Relaxed structures from a DFT study of these cases:
- tetrakis(dimethylamido)hafnium adsorbed on a full inhibitor layer of trimethoxy(propyl)silane (bound by Si(nPr)(OMe)3 → SiC6H15O3* + ½ H2; 1.8 per nm²) on bare Pt(111)
- the reaction Hf(NMe2)4 → C8H23HfN4* + H* (by C-H scission; Hf(NMe2)4 = tetrakis(dimethylamido)hafnium) at a full inhibitor layer of trimethoxy(propyl)silane (bound by Si(nPr)(OMe)3 → SiC6H15O3* + ½ H2; 1.8 per nm²) on bare Pt(111)
- the reaction Hf(NMe2)4 → Hf(NMe2)3* + NMe2* (Hf(NMe2)4 = tetrakis(dimethylamido)hafnium) at a full inhibitor layer of trimethoxy(propyl)silane (bound by Si(nPr)(OMe)3 → SiC6H15O3* + ½ H2; 1.8 per nm²) on bare Pt(111)
- the reaction [C6H15O3Si]* + Hf(NMe2)4 → NMe2* + [C6H15O3Si]Hf(NMe2)3* (Hf(NMe2)4 = tetrakis(dimethylamido)hafnium) at a full inhibitor layer of trimethoxy(propyl)silane (bound by Si(nPr)(OMe)3 → SiC6H15O3* + ½ H2; 1.8 per nm²) on bare Pt(111)
- tetrakis(dimethylamido)hafnium adsorbed on a full inhibitor layer of trimethoxy(propyl)silane (bound by Si(nPr)(OMe)3 → SiC6H15O3* + ½ H2; 1.8 per nm²), less one molecule per cell, on bare Pt(111)
- the reaction Hf(NMe2)4 → C8H23HfN4* + H* (by C-H scission; Hf(NMe2)4 = tetrakis(dimethylamido)hafnium) at a full inhibitor layer of trimethoxy(propyl)silane (bound by Si(nPr)(OMe)3 → SiC6H15O3* + ½ H2; 1.8 per nm²), less one molecule per cell, on bare Pt(111)

They can include metastable forms and reference structures, such as a clean host or a free molecule. Learned potentials proposed many of the starting structures, and made any amorphous part.

A slab (C26H69HfN4O9Pt100Si3), relaxed in r2SCAN+rVV10 with the first 50 atoms held:
212
Lattice="13.878 0 0 -6.939 12.0187 0 0 0 30" pbc="T T F"
Pt 0 1.602 6
Pt 2.776 1.602 6
Pt 5.551 1.602 6
Pt 8.327 1.602 6
Pt 11.102 1.602 6
Pt -1.388 4.006 6
Pt 1.388 4.006 6
Pt 4.163 4.006 6
Pt 6.939 4.006 6
Pt 9.715 4.006 6
Pt -2.776 6.41 6
Pt 0 6.41 6
Pt 2.776 6.41 6
Pt 5.551 6.41 6
Pt 8.327 6.41 6
Pt -4.163 8.814 6
Pt -1.388 8.814 6
Pt 1.388 8.814 6
Pt 4.163 8.814 6
Pt 6.939 8.814 6
Pt -5.551 11.217 6
Pt -2.776 11.217 6
Pt 0 11.217 6
Pt 2.776 11.217 6
Pt 5.551 11.217 6
Pt 1.388 0.801 8.266
Pt 4.163 0.801 8.266
Pt 6.939 0.801 8.266
Pt 9.715 0.801 8.266
Pt 12.49 0.801 8.266
Pt 0 3.205 8.266
Pt 2.776 3.205 8.266
Pt 5.551 3.205 8.266
Pt 8.327 3.205 8.266
Pt 11.102 3.205 8.266
Pt -1.388 5.609 8.266
Pt 1.388 5.609 8.266
Pt 4.163 5.609 8.266
Pt 6.939 5.609 8.266
Pt 9.715 5.609 8.266
Pt -2.776 8.012 8.266
Pt 0 8.012 8.266
Pt 2.776 8.012 8.266
Pt 5.551 8.012 8.266
Pt 8.327 8.012 8.266
Pt -4.163 10.416 8.266
Pt -1.388 10.416 8.266
Pt 1.388 10.416 8.266
Pt 4.163 10.416 8.266
Pt 6.939 10.416 8.266
Pt 5.552 0.003 10.501
Pt -1.374 2.393 10.493
Pt 1.4 2.37 10.536
Pt 6.937 2.414 10.538
Pt 9.743 2.398 10.502
Pt -2.775 4.833 10.527
Pt 0.009 4.813 10.485
Pt 2.796 4.803 10.48
Pt 5.567 4.785 10.53
Pt 8.311 4.789 10.548
Pt 1.384 7.213 10.498
Pt 4.187 7.223 10.476
Pt 6.971 7.213 10.488
Pt -5.518 9.616 10.504
Pt -2.764 9.633 10.521
Pt -0.006 9.616 10.502
Pt 2.783 9.616 10.49
Pt 5.572 9.631 10.543
Pt 1.407 12.017 10.493
Pt 2.775 0.023 10.573
Pt 4.127 2.376 10.564
Pt -4.122 7.206 10.56
Pt -1.395 7.207 10.557
Pt 4.2 12.001 10.571
Pt 6.931 11.984 10.552
Pt -1.368 3.979 12.749
Pt 1.397 4.019 12.715
Pt 2.812 6.409 12.746
Pt 5.566 6.43 12.748
Pt -0.012 1.571 12.764
Pt 5.55 1.602 12.753
Pt 8.356 1.581 12.768
Pt 11.109 1.576 12.815
Pt 4.179 4.009 12.772
Pt 9.761 4.004 12.767
Pt 0.031 6.431 12.793
Pt 8.373 6.424 12.778
Pt -4.138 8.836 12.816
Pt -1.359 8.843 12.804
Pt 1.403 8.834 12.772
Pt 4.155 8.796 12.766
Pt 6.973 8.793 12.769
Pt -5.527 11.214 12.802
Pt -2.766 11.229 12.839
Pt 0.006 11.235 12.787
Pt 2.775 11.203 12.791
Pt 6.979 4.039 12.962
Pt -2.726 6.42 13.03
Pt 5.539 11.153 13.075
Pt 2.765 1.635 13.16
H 1.686 4.042 14.731
N 6.809 3.941 14.954
H 6.118 1.877 15.135
H -2.295 5.094 15.147
C -2.589 6.153 15.097
H 4.224 8.608 15.058
H 6.759 9.046 15.085
C 5.807 10.992 15.138
H 1.291 1.253 15.178
C 2.165 1.927 15.169
H 8.276 2.461 15.159
H 5.313 5.379 15.243
H 9.159 5.926 15.174
H 6.766 11.529 15.206
H -0.449 3.123 15.267
H -4.225 8.407 15.316
H 5.457 0.224 15.357
H 2.281 6.3 15.381
O 0.233 6.36 15.361
H 2.334 10.283 15.431
O 11.418 1.469 15.534
H 1.824 11.973 15.52
C 1.662 3.326 15.586
C 7.954 3.394 15.637
H 8.816 4.068 15.641
H 6.944 5.977 15.614
O -0.976 8.652 15.561
H -2.35 10.175 15.637
H -5.066 10.595 15.568
H 10.792 3.394 15.67
C 6.286 5.092 15.655
H 1.595 7.907 15.686
C 6.046 9.594 15.731
C 9.951 6.329 15.817
C 5.86 1.102 15.856
C 1.474 6.838 15.887
Si -1.174 7.067 15.858
C 4.828 8.714 15.976
C 0.236 3.284 16.107
C 2.17 11.121 16.118
Si 11.686 0.01 16.233
C -4.3 7.747 16.193
C -1.544 9.753 16.239
C 10.96 2.546 16.332
H 2.34 3.799 16.307
H 5.137 7.707 16.267
H -0.764 10.504 16.365
H 6.717 0.838 16.474
Si 3.204 1.263 16.508
H -0.034 4.222 16.591
H 8.546 7.799 16.552
C -4.958 10.902 16.615
O 4.83 1.668 16.73
H 7.676 3.183 16.681
H 6.164 4.826 16.72
H 9.95 5.705 16.725
H 6.566 9.729 16.692
H 10.019 2.298 16.833
H 0.077 2.458 16.804
H 4.181 9.124 16.755
H 1.398 10.839 16.838
O 3.348 11.438 16.844
O -3.776 11.693 16.773
H -5.849 11.453 16.929
H 1.517 6.656 16.967
H -3.646 8.138 16.976
H 11.707 2.814 17.087
H -1.924 9.47 17.225
H -4.848 10.021 17.243
H 3.833 4.793 17.502
O -1.26 7.006 17.506
O 12.588 0.244 17.604
H -1.96 5.045 17.68
O 2.922 2.017 18.01
H 8.585 1.321 18.12
C -1.558 5.866 18.282
H 4.512 6.12 18.443
H 1.008 1.317 18.452
H 8.699 3.813 18.499
C 3.919 5.196 18.517
H 1.29 3.052 18.734
H 7.226 0.445 18.843
C 1.729 2.057 18.803
Hf 5.036 2.394 18.781
H -0.653 5.508 18.787
H 2.908 5.476 18.849
C 12.063 0.351 18.915
C 7.862 1.331 18.948
N 7.063 2.545 18.973
H -2.298 6.13 19.042
H 11.591 1.327 19.078
H 4.381 11.593 19.11
C 7.891 3.703 19.239
H 7.292 4.614 19.216
H -3.494 11.789 19.223
N 4.529 4.235 19.414
H 12.887 0.24 19.625
H 2.005 1.844 19.836
H 8.436 1.212 19.88
H 8.372 3.627 20.228
C -2.978 11.856 20.182
N 4.794 1.024 20.257
H -2.372 10.944 20.289
C 4.683 4.75 20.756
H 5.331 5.639 20.773
H -3.731 11.838 20.985
H 3.715 5.041 21.191
H 5.13 3.998 21.41
C 5.554 1.046 21.492
H 6.25 1.886 21.505
H 6.139 0.123 21.616
H 4.894 1.132 22.368

A slab (C18H45O9Pt100Si3), relaxed in r2SCAN+rVV10 with the first 50 atoms held:
175
Lattice="13.878 0 0 -6.939 12.0187 0 0 0 27.5" pbc="T T F"
Pt 0 1.602 6
Pt 2.776 1.602 6
Pt 5.551 1.602 6
Pt 8.327 1.602 6
Pt 11.102 1.602 6
Pt -1.388 4.006 6
Pt 1.388 4.006 6
Pt 4.163 4.006 6
Pt 6.939 4.006 6
Pt 9.715 4.006 6
Pt -2.776 6.41 6
Pt 0 6.41 6
Pt 2.776 6.41 6
Pt 5.551 6.41 6
Pt 8.327 6.41 6
Pt -4.163 8.814 6
Pt -1.388 8.814 6
Pt 1.388 8.814 6
Pt 4.163 8.814 6
Pt 6.939 8.814 6
Pt -5.551 11.217 6
Pt -2.776 11.217 6
Pt 0 11.217 6
Pt 2.776 11.217 6
Pt 5.551 11.217 6
Pt 1.388 0.801 8.266
Pt 4.163 0.801 8.266
Pt 6.939 0.801 8.266
Pt 9.715 0.801 8.266
Pt 12.49 0.801 8.266
Pt 0 3.205 8.266
Pt 2.776 3.205 8.266
Pt 5.551 3.205 8.266
Pt 8.327 3.205 8.266
Pt 11.102 3.205 8.266
Pt -1.388 5.609 8.266
Pt 1.388 5.609 8.266
Pt 4.163 5.609 8.266
Pt 6.939 5.609 8.266
Pt 9.715 5.609 8.266
Pt -2.776 8.012 8.266
Pt 0 8.012 8.266
Pt 2.776 8.012 8.266
Pt 5.551 8.012 8.266
Pt 8.327 8.012 8.266
Pt -4.163 10.416 8.266
Pt -1.388 10.416 8.266
Pt 1.388 10.416 8.266
Pt 4.163 10.416 8.266
Pt 6.939 10.416 8.266
Pt 2.776 0.023 10.54
Pt 5.556 0.008 10.523
Pt -1.385 2.399 10.497
Pt 1.402 2.39 10.52
Pt 6.932 2.389 10.514
Pt 9.738 2.39 10.503
Pt -2.776 4.823 10.528
Pt 0.006 4.811 10.499
Pt 2.784 4.808 10.494
Pt 5.553 4.806 10.493
Pt 8.325 4.797 10.487
Pt 1.375 7.208 10.507
Pt 4.177 7.23 10.491
Pt 6.956 7.214 10.489
Pt -5.531 9.611 10.493
Pt -2.767 9.627 10.511
Pt -0.012 9.604 10.509
Pt 2.782 9.614 10.498
Pt 5.561 9.638 10.544
Pt 1.413 12.007 10.501
Pt 6.924 12.002 10.53
Pt 4.153 2.387 10.557
Pt -4.131 7.197 10.554
Pt -1.402 7.199 10.564
Pt 4.193 12.005 10.575
Pt -0.007 1.595 12.756
Pt 5.557 1.623 12.824
Pt 8.341 1.587 12.778
Pt 11.108 1.569 12.822
Pt -1.396 3.983 12.753
Pt 1.378 4.03 12.759
Pt 4.189 4.042 12.768
Pt 6.953 4.021 12.778
Pt 9.701 3.99 12.759
Pt 0.007 6.423 12.812
Pt 2.801 6.419 12.757
Pt 5.56 6.412 12.781
Pt 8.32 6.4 12.771
Pt -4.175 8.815 12.789
Pt -1.394 8.827 12.815
Pt 1.402 8.827 12.778
Pt 4.157 8.8 12.787
Pt 6.948 8.789 12.769
Pt -5.541 11.215 12.756
Pt -2.78 11.22 12.794
Pt 0.014 11.222 12.777
Pt 2.769 11.198 12.811
Pt 2.746 1.653 12.979
Pt -2.798 6.39 13.006
Pt 5.56 11.174 13.039
H 1.531 3.806 14.812
C 2.497 1.864 15.047
H -2.234 5.032 15.074
C -2.679 6.04 15.06
H 4.435 8.778 15.132
H 6.969 9.266 15.086
C 5.963 11.174 15.084
H 6.92 11.723 15.101
O 5.406 1.666 15.155
H 1.64 1.212 15.267
O 11.238 1.537 15.273
H 9.964 3.138 15.267
H 9.167 5.356 15.263
O 0.09 6.435 15.301
H 9.115 7.913 15.256
H 1.738 7.703 15.407
O -1.445 8.697 15.415
H 0.461 9.513 15.448
H -4.517 10.203 15.366
H 6.779 3.151 15.512
H 2.138 11.843 15.454
C 2.175 3.262 15.559
H 3.083 3.872 15.637
O -2.925 11.492 15.581
H 7.396 1.49 15.651
H 2.054 5.985 15.674
C 6.25 9.809 15.728
Si 3.99 1.096 15.793
C 9.876 5.975 15.828
Si -1.356 7.098 15.784
H -0.879 10.621 15.796
C 6.549 2.144 15.87
C 1.352 6.793 15.876
H 2.496 10.174 15.917
C 10.555 2.568 15.989
C 5.072 8.894 16.025
C -0.494 9.618 15.968
Si 11.827 0.241 16.126
C 9.232 7.308 16.162
C -3.956 10.695 16.166
H 5.42 7.894 16.293
C 2.407 11.195 16.299
H 11.279 3.232 16.47
H 8.24 7.169 16.599
H 9.89 2.141 16.748
H 0.43 2.736 16.717
H 6.797 10.001 16.665
H 10.067 5.43 16.766
H 4.452 9.281 16.836
H -3.491 9.938 16.796
H -4.646 11.299 16.769
H 6.341 2.164 16.941
C 1.384 3.247 16.864
H -4.035 7.869 16.872
O 3.617 11.598 16.917
H 1.249 6.941 16.956
H -0.367 9.435 17.039
H 1.61 11.231 17.048
H 1.187 4.266 17.204
O 12.82 0.758 17.318
O 4.015 1.417 17.401
O -1.366 7.084 17.429
H -1.148 5.002 17.524
H 1.934 2.721 17.647
H -1.859 11.731 17.978
C -1.267 5.878 18.171
C 4.587 0.592 18.403
C 12.468 1.229 18.606
H 12.513 2.323 18.631
H -2.168 5.748 18.776
H -0.401 5.928 18.836
H 11.465 0.904 18.894
H 5.32 1.168 18.973
H 3.801 0.256 19.085
H 13.188 0.838 19.326

A slab (C20H54HfN4O6Pt100Si2), relaxed in r2SCAN+rVV10 with the first 50 atoms held:
187
Lattice="13.878 0 0 -6.939 12.0187 0 0 0 27.5" pbc="T T F"
Pt 0 1.602 6
Pt 2.776 1.602 6
Pt 5.551 1.602 6
Pt 8.327 1.602 6
Pt 11.102 1.602 6
Pt -1.388 4.006 6
Pt 1.388 4.006 6
Pt 4.163 4.006 6
Pt 6.939 4.006 6
Pt 9.715 4.006 6
Pt -2.776 6.41 6
Pt 0 6.41 6
Pt 2.776 6.41 6
Pt 5.551 6.41 6
Pt 8.327 6.41 6
Pt -4.163 8.814 6
Pt -1.388 8.814 6
Pt 1.388 8.814 6
Pt 4.163 8.814 6
Pt 6.939 8.814 6
Pt -5.551 11.217 6
Pt -2.776 11.217 6
Pt 0 11.217 6
Pt 2.776 11.217 6
Pt 5.551 11.217 6
Pt 1.388 0.801 8.266
Pt 4.163 0.801 8.266
Pt 6.939 0.801 8.266
Pt 9.715 0.801 8.266
Pt 12.49 0.801 8.266
Pt 0 3.205 8.266
Pt 2.776 3.205 8.266
Pt 5.551 3.205 8.266
Pt 8.327 3.205 8.266
Pt 11.102 3.205 8.266
Pt -1.388 5.609 8.266
Pt 1.388 5.609 8.266
Pt 4.163 5.609 8.266
Pt 6.939 5.609 8.266
Pt 9.715 5.609 8.266
Pt -2.776 8.012 8.266
Pt 0 8.012 8.266
Pt 2.776 8.012 8.266
Pt 5.551 8.012 8.266
Pt 8.327 8.012 8.266
Pt -4.163 10.416 8.266
Pt -1.388 10.416 8.266
Pt 1.388 10.416 8.266
Pt 4.163 10.416 8.266
Pt 6.939 10.416 8.266
Pt 2.773 0.037 10.546
Pt 5.568 0 10.507
Pt 1.405 2.384 10.535
Pt 6.945 2.383 10.495
Pt 9.754 2.394 10.54
Pt -2.767 4.829 10.546
Pt -0.002 4.79 10.494
Pt 2.783 4.804 10.491
Pt 5.548 4.799 10.486
Pt 8.342 4.791 10.485
Pt -4.129 7.2 10.548
Pt 1.374 7.203 10.497
Pt 4.168 7.243 10.534
Pt 6.96 7.204 10.48
Pt -5.534 9.62 10.48
Pt -2.77 9.632 10.493
Pt 0 9.59 10.487
Pt 5.539 9.616 10.541
Pt 1.423 11.994 10.496
Pt 6.923 12.005 10.502
Pt 11.108 0.007 10.575
Pt 4.166 2.385 10.566
Pt 12.473 2.387 10.557
Pt -1.414 7.196 10.557
Pt 2.804 9.606 10.563
Pt 8.333 1.578 12.744
Pt 5.575 6.386 12.746
Pt 6.983 8.809 12.74
Pt 0.019 11.187 12.749
Pt 0.022 1.588 12.766
Pt 5.563 1.602 12.816
Pt -1.388 4 12.789
Pt 1.369 4.025 12.756
Pt 4.174 4.033 12.785
Pt 6.969 4.005 12.755
Pt 9.726 3.997 12.773
Pt -0.011 6.412 12.787
Pt 2.77 6.393 12.756
Pt 8.335 6.403 12.757
Pt -4.16 8.82 12.77
Pt -1.391 8.811 12.79
Pt 1.373 8.795 12.78
Pt -5.539 11.22 12.775
Pt -2.777 11.216 12.762
Pt 2.752 11.183 12.876
Pt 5.588 11.194 12.86
Pt 2.79 1.638 13.036
Pt 11.104 1.553 13.028
Pt 4.185 8.777 12.98
Pt -2.792 6.415 13.084
H 7.314 0.221 15.136
N 11.005 1.35 15.125
O 5.713 1.5 15.12
C 2.758 1.81 15.122
H 5.733 7.159 15.143
N 4.292 8.716 15.065
H 8.903 1.55 15.223
H 0.767 2.621 15.15
H 9.257 5.078 15.239
H -2.143 5.293 15.243
C -2.776 6.192 15.166
H 8.544 7.512 15.213
H 6.412 8.803 15.185
H -6.651 11.738 15.181
H 2.023 3.83 15.271
H 6.525 4.552 15.33
H 3.462 6.783 15.321
H 2.269 8.098 15.276
H -3.941 9.363 15.29
Hf 4.119 11.026 15.279
H 2.454 0.803 15.439
H -0.801 1.552 15.414
H 9.798 3.072 15.386
H -1.696 3.078 15.515
H 0.202 5.207 15.531
C 5.58 8.181 15.524
H -2.972 10.813 15.52
C 9.799 2.008 15.643
C 1.728 2.832 15.622
C 3.265 7.825 15.618
O -1.898 9.074 15.615
H 1.083 9.823 15.602
C 6.444 0.445 15.755
C 12.153 2.007 15.758
Si 4.405 2.226 15.848
O 4.633 3.837 15.782
C 9.771 5.836 15.843
H -1.098 11.558 15.83
O -0.143 7.228 15.88
C -3.104 9.782 15.862
Si -1.756 7.488 16.026
C 8.798 6.969 16.13
C 5.866 4.417 16.199
H 7.775 10.429 16.233
C 7.135 11.328 16.192
C 0.377 5.973 16.298
H 1.453 6.073 16.447
H 7.868 6.573 16.546
N 5.764 11.009 16.518
H 5.649 5.391 16.64
H 5.583 8.145 16.621
C 1.365 10.114 16.617
N 2.589 10.893 16.637
H 6.766 0.776 16.745
H 9.774 1.915 16.736
H 3.299 7.884 16.716
H 12.084 1.889 16.848
H 10.027 5.35 16.796
H 0.614 0.038 16.904
H 6.374 3.797 16.946
H 9.212 7.675 16.853
H -3.352 9.773 16.931
H 0.533 10.689 17.042
C 1.543 2.872 17.143
H -0.078 5.651 17.242
H 1.448 9.2 17.221
O 4.529 1.825 17.435
H 0.661 3.464 17.396
H 3.24 0.189 17.565
H 1.391 1.871 17.553
H 2.405 3.312 17.648
O -2.165 7.346 17.62
C 5.715 10.463 17.862
C 2.72 11.578 17.909
H 10.581 0.145 17.961
H 6.473 9.675 17.989
H 8.815 0.246 18.075
C 4.079 0.658 18.09
H 4.742 10.024 18.085
H -2.05 11.942 18.169
H -1.45 9.157 18.369
C -1.459 8.087 18.604
H 5.927 11.232 18.622
H -0.421 7.75 18.684
H 2.73 10.871 18.754
H 3.751 0.926 19.095
H -1.955 7.94 19.564

A slab (C20H54HfN4O6Pt100Si2), relaxed in r2SCAN+rVV10 with the first 50 atoms held:
187
Lattice="13.878 0 0 -6.939 12.0187 0 0 0 27.5" pbc="T T F"
Pt 0 1.602 6
Pt 2.776 1.602 6
Pt 5.551 1.602 6
Pt 8.327 1.602 6
Pt 11.102 1.602 6
Pt -1.388 4.006 6
Pt 1.388 4.006 6
Pt 4.163 4.006 6
Pt 6.939 4.006 6
Pt 9.715 4.006 6
Pt -2.776 6.41 6
Pt 0 6.41 6
Pt 2.776 6.41 6
Pt 5.551 6.41 6
Pt 8.327 6.41 6
Pt -4.163 8.814 6
Pt -1.388 8.814 6
Pt 1.388 8.814 6
Pt 4.163 8.814 6
Pt 6.939 8.814 6
Pt -5.551 11.217 6
Pt -2.776 11.217 6
Pt 0 11.217 6
Pt 2.776 11.217 6
Pt 5.551 11.217 6
Pt 1.388 0.801 8.266
Pt 4.163 0.801 8.266
Pt 6.939 0.801 8.266
Pt 9.715 0.801 8.266
Pt 12.49 0.801 8.266
Pt 0 3.205 8.266
Pt 2.776 3.205 8.266
Pt 5.551 3.205 8.266
Pt 8.327 3.205 8.266
Pt 11.102 3.205 8.266
Pt -1.388 5.609 8.266
Pt 1.388 5.609 8.266
Pt 4.163 5.609 8.266
Pt 6.939 5.609 8.266
Pt 9.715 5.609 8.266
Pt -2.776 8.012 8.266
Pt 0 8.012 8.266
Pt 2.776 8.012 8.266
Pt 5.551 8.012 8.266
Pt 8.327 8.012 8.266
Pt -4.163 10.416 8.266
Pt -1.388 10.416 8.266
Pt 1.388 10.416 8.266
Pt 4.163 10.416 8.266
Pt 6.939 10.416 8.266
Pt 2.77 0.031 10.539
Pt 5.565 0.004 10.509
Pt 1.412 2.385 10.528
Pt 6.945 2.383 10.501
Pt 9.763 2.393 10.544
Pt 12.486 2.391 10.544
Pt -2.762 4.832 10.543
Pt 0.005 4.796 10.493
Pt 2.787 4.807 10.489
Pt 5.55 4.798 10.489
Pt 8.343 4.786 10.487
Pt 1.38 7.204 10.495
Pt 4.172 7.245 10.539
Pt 6.958 7.2 10.485
Pt -5.538 9.612 10.482
Pt -2.771 9.627 10.5
Pt -0.007 9.595 10.494
Pt 2.805 9.614 10.548
Pt 5.539 9.612 10.545
Pt 1.423 12 10.491
Pt 6.927 11.998 10.5
Pt 11.116 0.01 10.574
Pt 4.163 2.386 10.562
Pt -4.134 7.197 10.55
Pt -1.412 7.207 10.565
Pt 0.046 1.583 12.748
Pt 8.351 1.583 12.744
Pt 5.555 1.609 12.818
Pt -1.373 4 12.779
Pt 1.386 4.021 12.758
Pt 4.179 4.025 12.79
Pt 6.968 4.002 12.768
Pt 9.732 3.994 12.773
Pt 0.008 6.411 12.782
Pt 2.782 6.388 12.762
Pt 5.575 6.38 12.76
Pt 8.331 6.392 12.764
Pt -4.168 8.818 12.774
Pt -1.39 8.822 12.815
Pt 1.382 8.807 12.756
Pt 6.976 8.795 12.754
Pt -5.54 11.208 12.778
Pt -2.784 11.227 12.755
Pt 0.025 11.217 12.755
Pt 2.759 11.199 12.86
Pt 5.597 11.181 12.866
Pt 2.796 1.635 13.041
Pt 11.152 1.558 13.016
Pt 4.174 8.779 12.976
Pt -2.79 6.401 13.057
N 11.224 1.396 15.115
O 5.616 1.455 15.142
C 2.697 1.705 15.125
H 0.883 2.867 15.08
C -2.784 6.232 15.145
H 8.918 8.074 15.148
N 4.187 8.759 15.062
H 5.474 7.077 15.22
H 2.104 8.369 15.23
H 6.297 8.65 15.23
O -1.559 8.956 15.245
H 7.273 11.402 15.25
H 7.565 0.893 15.35
H -0.549 1.369 15.264
H 9.199 1.866 15.319
H 4.436 4.587 15.258
H -2.313 5.244 15.268
H 9.058 5.517 15.279
H 3.135 6.937 15.319
H 0.98 10.209 15.312
Hf 4.131 11.082 15.267
H 2.24 0.738 15.37
H -1.281 2.979 15.436
H 10.275 3.265 15.432
H -3.276 10.122 15.429
H 7.273 2.651 15.45
H 2.292 3.794 15.509
H 0.163 4.917 15.523
H -1.715 10.977 15.477
C 3.057 7.998 15.603
C 5.406 8.12 15.571
C 6.899 1.664 15.736
C 12.476 1.912 15.67
C 10.153 2.206 15.697
C 1.803 2.829 15.668
O -0.012 6.97 15.717
C 9.729 6.18 15.843
C -2.246 10.082 15.799
Si -1.578 7.434 15.877
Si 4.281 1.794 16.071
H 6 4.533 16.086
C 9.041 7.515 16.085
C 4.918 4.452 16.239
C 0.374 5.71 16.246
C 7.116 11.045 16.273
H 1.449 5.729 16.434
H 7.631 10.074 16.356
C 1.181 10.485 16.352
H 8.044 7.364 16.508
N 2.489 11.094 16.499
N 5.706 10.92 16.58
H 3.068 8.072 16.701
H 5.381 8.118 16.667
H 0.389 11.179 16.667
H 6.842 1.592 16.827
H 12.462 1.783 16.76
H 10.174 2.12 16.791
O 4.58 3.21 16.834
H 9.892 5.693 16.816
H -4.269 8.135 16.784
H 4.592 5.253 16.907
H -2.254 10.027 16.89
H 1.079 9.581 16.97
H -6.257 11.732 16.967
C 1.447 2.669 17.151
H -0.146 5.495 17.187
O 4.168 0.7 17.278
H 1.049 1.673 17.351
H 0.685 3.393 17.443
O -1.918 7.515 17.484
H 2.315 2.818 17.795
C 2.594 11.725 17.802
H 10.507 0.182 17.944
H 8.763 0.482 17.927
C 5.556 10.431 17.938
H 6.223 9.575 18.119
H 4.536 10.101 18.141
H 0.012 7.708 18.254
H 5.717 0.019 18.464
C 4.855 0.694 18.515
C -1.02 8.004 18.465
H -1.057 9.098 18.521
H 2.457 10.999 18.619
H 5.821 11.2 18.682
H 5.199 1.695 18.789
H 4.176 0.33 19.288
H -1.316 7.595 19.433

A slab (C12H30O6Pt100Si2), relaxed in r2SCAN+rVV10 with the first 50 atoms held:
150
Lattice="13.878 0 0 -6.939 12.0187 0 0 0 27.5" pbc="T T F"
Pt 0 1.602 6
Pt 2.776 1.602 6
Pt 5.551 1.602 6
Pt 8.327 1.602 6
Pt 11.102 1.602 6
Pt -1.388 4.006 6
Pt 1.388 4.006 6
Pt 4.163 4.006 6
Pt 6.939 4.006 6
Pt 9.715 4.006 6
Pt -2.776 6.41 6
Pt 0 6.41 6
Pt 2.776 6.41 6
Pt 5.551 6.41 6
Pt 8.327 6.41 6
Pt -4.163 8.814 6
Pt -1.388 8.814 6
Pt 1.388 8.814 6
Pt 4.163 8.814 6
Pt 6.939 8.814 6
Pt -5.551 11.217 6
Pt -2.776 11.217 6
Pt 0 11.217 6
Pt 2.776 11.217 6
Pt 5.551 11.217 6
Pt 1.388 0.801 8.266
Pt 4.163 0.801 8.266
Pt 6.939 0.801 8.266
Pt 9.715 0.801 8.266
Pt 12.49 0.801 8.266
Pt 0 3.205 8.266
Pt 2.776 3.205 8.266
Pt 5.551 3.205 8.266
Pt 8.327 3.205 8.266
Pt 11.102 3.205 8.266
Pt -1.388 5.609 8.266
Pt 1.388 5.609 8.266
Pt 4.163 5.609 8.266
Pt 6.939 5.609 8.266
Pt 9.715 5.609 8.266
Pt -2.776 8.012 8.266
Pt 0 8.012 8.266
Pt 2.776 8.012 8.266
Pt 5.551 8.012 8.266
Pt 8.327 8.012 8.266
Pt -4.163 10.416 8.266
Pt -1.388 10.416 8.266
Pt 1.388 10.416 8.266
Pt 4.163 10.416 8.266
Pt 6.939 10.416 8.266
Pt 2.774 0.014 10.527
Pt 5.564 0.002 10.518
Pt 11.112 0.008 10.509
Pt 13.875 0.001 10.504
Pt -1.37 2.414 10.495
Pt 1.419 2.388 10.547
Pt 6.93 2.394 10.516
Pt 9.731 2.419 10.491
Pt -2.765 4.829 10.545
Pt 0.012 4.809 10.518
Pt 2.783 4.807 10.502
Pt 5.547 4.803 10.502
Pt 8.334 4.803 10.499
Pt -4.141 7.195 10.549
Pt 1.376 7.204 10.513
Pt 4.171 7.22 10.501
Pt 6.955 7.207 10.498
Pt -5.542 9.611 10.491
Pt -2.769 9.609 10.505
Pt -0.009 9.595 10.51
Pt 2.787 9.615 10.497
Pt 5.56 9.617 10.506
Pt 1.411 12.014 10.494
Pt 4.159 2.38 10.57
Pt -1.404 7.196 10.571
Pt -0.001 1.602 12.782
Pt 5.565 1.609 12.835
Pt 8.371 1.599 12.757
Pt 11.118 1.599 12.787
Pt -1.385 3.992 12.786
Pt 1.401 4.007 12.78
Pt 4.168 4.022 12.786
Pt 6.952 4.021 12.773
Pt 9.719 3.987 12.785
Pt 0.027 6.418 12.816
Pt 2.807 6.418 12.781
Pt 5.556 6.417 12.786
Pt 8.305 6.407 12.783
Pt -4.192 8.823 12.773
Pt -1.365 8.835 12.809
Pt 1.442 8.831 12.774
Pt 4.183 8.819 12.797
Pt 6.93 8.813 12.789
Pt -5.561 11.206 12.77
Pt -2.779 11.211 12.751
Pt 0.047 11.226 12.762
Pt 2.805 11.217 12.798
Pt 5.558 11.215 12.795
Pt 2.778 1.591 13.015
Pt -2.818 6.399 13.009
C 2.689 1.264 15.069
O 5.602 1.54 15.123
H 0.552 1.552 15.109
C -2.902 6.258 15.102
H -4.431 8.631 15.097
O -1.398 8.776 15.108
H 2.618 0.167 15.151
H 8.819 6.118 15.178
O -0.019 6.567 15.244
H 3.868 4.737 15.286
H -2.673 5.195 15.26
H 7.542 0.901 15.376
H -2.449 10.523 15.399
H -0.164 4.509 15.531
H 1.469 5.208 15.546
H 7.298 2.654 15.558
H 1.471 2.954 15.623
H 5.568 4.4 15.648
C 1.431 1.866 15.699
Si -1.466 7.235 15.707
H -0.695 10.62 15.692
C 6.878 1.67 15.777
C 9.634 6.568 15.771
C -1.587 10.004 15.824
C 0.438 5.359 15.865
Si 4.209 1.738 16.021
C -4.547 8.038 16.02
C 4.566 4.456 16.087
H 8.301 8.177 16.353
O 4.189 3.224 16.687
H 9.623 6.037 16.733
H -3.882 8.46 16.778
H 6.761 1.536 16.855
H 4.554 5.229 16.857
H -1.768 9.802 16.879
H 0.391 5.449 16.954
C 1.203 1.449 17.154
H 1.23 0.362 17.258
O 4.354 0.698 17.274
O -1.484 7.313 17.338
H 0.226 1.799 17.493
H 0.441 8.127 17.502
H 1.96 1.873 17.818
C -0.406 7.816 18.122
C 4.523 0.987 18.65
H -0.751 8.676 18.7
H 4.543 2.063 18.834
H -0.071 7.041 18.813
H 5.46 0.547 19
H 3.699 0.544 19.214
